Relaxed structures: P4/mmm TiAl(101) on P2/c ScNbO4(010)

5 cells of TiAl(101) on 3 of ScNbO4(010), with [10-1] along [001]; the film is strained by +4.1% and +2.0% in the plane and −1.0% along its normal. The learned potential PET-MAD placed the film on the substrate, for up to three pairs of terminations. DFT then relaxed up to 6 Å on each side of the interface, with the rest of the substrate held and the rest of the film rigid, and the same atoms of each slab alone.

The interface (25 Al, 24 Nb, 96 O, 24 Sc and 25 Ti atoms), relaxed in r2SCAN+rVV10:
194
Lattice="0.1017 5.0879 0 -14.453 0 0 0 0 46.08" pbc="T T F"
O -10.839 2.811 6.915
O -6.021 2.811 6.915
O -1.204 2.811 6.915
O -13.109 4.837 6.914
O -8.291 4.837 6.914
O -3.474 4.837 6.914
Sc -9.616 1.281 7.568
Sc -4.798 1.281 7.568
Sc 0.02 1.281 7.568
Nb -11.976 3.823 7.976
Nb -7.158 3.823 7.976
Nb -2.34 3.823 7.976
O -10.957 0.254 8.55
O -6.14 0.254 8.55
O -1.322 0.254 8.55
O -13.091 2.305 8.555
O -8.273 2.305 8.555
O -3.456 2.305 8.555
O -10.911 2.808 9.688
O -6.093 2.808 9.688
O -1.276 2.808 9.688
O -13.03 4.832 9.687
O -8.213 4.832 9.687
O -3.395 4.832 9.687
Nb -12.017 1.275 10.194
Nb -7.199 1.275 10.194
Nb -2.382 1.275 10.194
Sc -14.375 3.816 10.882
Sc -9.557 3.816 10.882
Sc -4.74 3.816 10.882
O -10.77 0.456 11.323
O -5.952 0.456 11.323
O -1.135 0.456 11.323
O -13.271 2.088 11.324
O -8.453 2.088 11.324
O -3.635 2.088 11.324
O -10.714 3.017 12.576
O -5.896 3.017 12.576
O -1.079 3.017 12.576
O -13.222 4.614 12.576
O -8.404 4.614 12.576
O -3.586 4.614 12.576
Sc -9.61 1.272 12.971
Sc -4.792 1.272 12.971
Sc 0.025 1.272 12.971
Nb -11.968 3.816 13.727
Nb -7.15 3.816 13.727
Nb -2.333 3.816 13.727
O -10.983 0.313 14.174
O -6.166 0.313 14.174
O -1.348 0.313 14.174
O -13.054 2.231 14.174
O -8.237 2.231 14.174
O -3.419 2.231 14.174
O -10.932 2.857 15.365
O -6.115 2.857 15.365
O -1.297 2.857 15.365
O -13.003 4.775 15.365
O -8.186 4.775 15.365
O -3.368 4.775 15.365
Nb -12.019 1.272 15.812
Nb -7.201 1.272 15.812
Nb -2.383 1.272 15.812
Sc -9.559 3.816 16.569
Sc -4.741 3.816 16.569
Sc 0.076 3.816 16.569
O -10.765 0.473 16.963
O -5.947 0.473 16.963
O -1.13 0.473 16.963
O -13.273 2.071 16.963
O -8.455 2.071 16.963
O -3.637 2.071 16.963
O -10.714 3.017 18.249
O -5.896 3.017 18.249
O -1.079 3.017 18.249
O -13.222 4.614 18.249
O -8.404 4.614 18.249
O -3.586 4.614 18.249
Sc -9.61 1.272 18.643
Sc -4.792 1.272 18.643
Sc 0.025 1.272 18.643
Nb -11.968 3.816 19.399
Nb -7.15 3.816 19.399
Nb -2.333 3.816 19.399
O -10.983 0.313 19.846
O -6.166 0.313 19.846
O -1.348 0.313 19.846
O -13.054 2.231 19.846
O -8.237 2.231 19.846
O -3.419 2.231 19.846
O -10.932 2.857 21.038
O -6.115 2.857 21.038
O -1.297 2.857 21.038
O -13.003 4.775 21.038
O -8.186 4.775 21.038
O -3.368 4.775 21.038
Nb -12.019 1.272 21.485
Nb -7.201 1.272 21.485
Nb -2.383 1.272 21.485
Sc -9.559 3.816 22.241
Sc -4.741 3.816 22.241
Sc 0.076 3.816 22.241
O -10.765 0.473 22.636
O -5.947 0.473 22.636
O -1.13 0.473 22.636
O -13.273 2.071 22.636
O -8.455 2.071 22.636
O -3.637 2.071 22.636
O -10.699 3.021 23.841
O -1.095 2.977 23.835
O -5.907 2.998 23.883
O -3.595 4.619 23.909
O -13.216 4.664 23.875
O -8.374 4.652 23.937
Sc -4.834 1.25 24.324
Sc -9.642 1.294 24.315
Sc 0.002 1.267 24.35
Nb -2.364 3.711 25.003
Nb -11.947 3.85 24.994
Nb -7.137 3.805 25.055
O -13.069 2.308 25.436
O -3.462 2.175 25.492
O -1.183 0.048 25.648
O -10.819 0.203 25.593
O -8.278 2.264 25.55
O -6.009 0.155 25.691
O -1.293 2.625 26.494
O -10.883 2.74 26.496
O -6.051 2.703 26.577
O -12.885 4.809 26.632
O -3.296 4.694 26.662
O -8.043 4.694 26.767
Nb -2.405 1.192 27.196
Nb -12.003 1.347 27.195
Nb -7.269 1.326 27.196
Sc -0.047 3.92 27.325
Sc -9.593 3.759 27.585
Sc -4.869 3.951 27.584
O -13.507 2.244 27.952
O -8.804 1.909 28.303
O -3.634 2.343 28.274
O -10.905 0.14 28.409
O -1.001 0.413 28.482
O -6.072 0.449 28.665
Ti -10.404 1.647 29.8
Ti -4.692 1.659 29.823
Ti -1.965 1.702 29.817
Ti -13.316 2.119 29.847
Ti -7.479 1.677 29.899
Al -11.64 4.308 29.905
Al -0.524 4.352 30.038
Al -6.121 4.199 30.117
Al -3.3 4.334 30.191
Al -8.878 4.21 30.315
Ti -13.411 0.055 32.099
Al -11.888 2.674 32.215
Al -3.282 2.669 32.247
Al -0.365 2.66 32.236
Ti -7.611 0.087 32.344
Ti -1.891 0.132 32.28
Ti -10.522 0.16 32.287
Ti -4.78 0.16 32.339
Al -9.03 2.601 32.286
Al -6.144 2.629 32.281
Al -11.981 1.035 34.547
Al -9.09 1.035 34.547
Al -6.199 1.035 34.547
Al -3.309 1.035 34.547
Al -0.418 1.035 34.547
Ti -13.375 3.579 34.547
Ti -10.485 3.579 34.547
Ti -7.594 3.579 34.547
Ti -4.703 3.579 34.547
Ti -1.813 3.579 34.547
Ti -13.432 1.95 36.809
Ti -10.542 1.95 36.809
Ti -7.651 1.95 36.809
Ti -4.761 1.95 36.809
Ti -1.87 1.95 36.809
Al -11.939 4.498 36.825
Al -9.049 4.498 36.825
Al -6.158 4.498 36.825
Al -3.268 4.498 36.825
Al -0.377 4.498 36.825
Ti -13.505 0.331 39.035
Ti -10.614 0.331 39.035
Ti -7.724 0.331 39.035
Ti -4.833 0.331 39.035
Ti -1.942 0.331 39.035
Al -11.997 2.9 39.144
Al -9.107 2.9 39.144
Al -6.216 2.9 39.144
Al -3.325 2.9 39.144
Al -0.435 2.9 39.144

The strained slab of P4/mmm TiAl(101) alone (25 Al and 25 Ti atoms), relaxed in r2SCAN+rVV10:
50
Lattice="0.1017 5.0879 0 -14.453 0 0 0 0 22.4" pbc="T T F"
Al -11.886 4.21 6.602
Al -8.995 4.21 6.601
Al -6.104 4.211 6.601
Al -3.214 4.21 6.602
Al -0.323 4.211 6.601
Ti -13.369 1.691 6.714
Ti -10.478 1.691 6.714
Ti -7.587 1.691 6.714
Ti -4.697 1.691 6.714
Ti -1.805 1.691 6.714
Ti -13.437 0.082 8.925
Ti -10.547 0.082 8.925
Ti -7.656 0.082 8.925
Ti -4.765 0.082 8.925
Ti -1.875 0.082 8.925
Al -11.936 2.629 8.916
Al -9.045 2.629 8.916
Al -6.154 2.629 8.916
Al -3.264 2.629 8.916
Al -0.373 2.629 8.916
Al -11.994 1.022 11.201
Al -9.104 1.022 11.201
Al -6.213 1.022 11.201
Al -3.322 1.022 11.201
Al -0.432 1.022 11.201
Ti -13.389 3.565 11.201
Ti -10.498 3.565 11.201
Ti -7.607 3.565 11.201
Ti -4.717 3.565 11.201
Ti -1.826 3.565 11.201
Ti -13.446 1.936 13.463
Ti -10.555 1.936 13.463
Ti -7.665 1.936 13.463
Ti -4.774 1.936 13.463
Ti -1.883 1.936 13.463
Al -11.953 4.484 13.478
Al -9.062 4.484 13.478
Al -6.172 4.484 13.478
Al -3.281 4.484 13.478
Al -0.391 4.484 13.478
Ti -13.518 0.317 15.689
Ti -10.628 0.317 15.689
Ti -7.737 0.317 15.689
Ti -4.846 0.317 15.689
Ti -1.956 0.317 15.689
Al -12.011 2.886 15.798
Al -9.12 2.886 15.798
Al -6.23 2.886 15.798
Al -3.339 2.886 15.798
Al -0.448 2.886 15.798
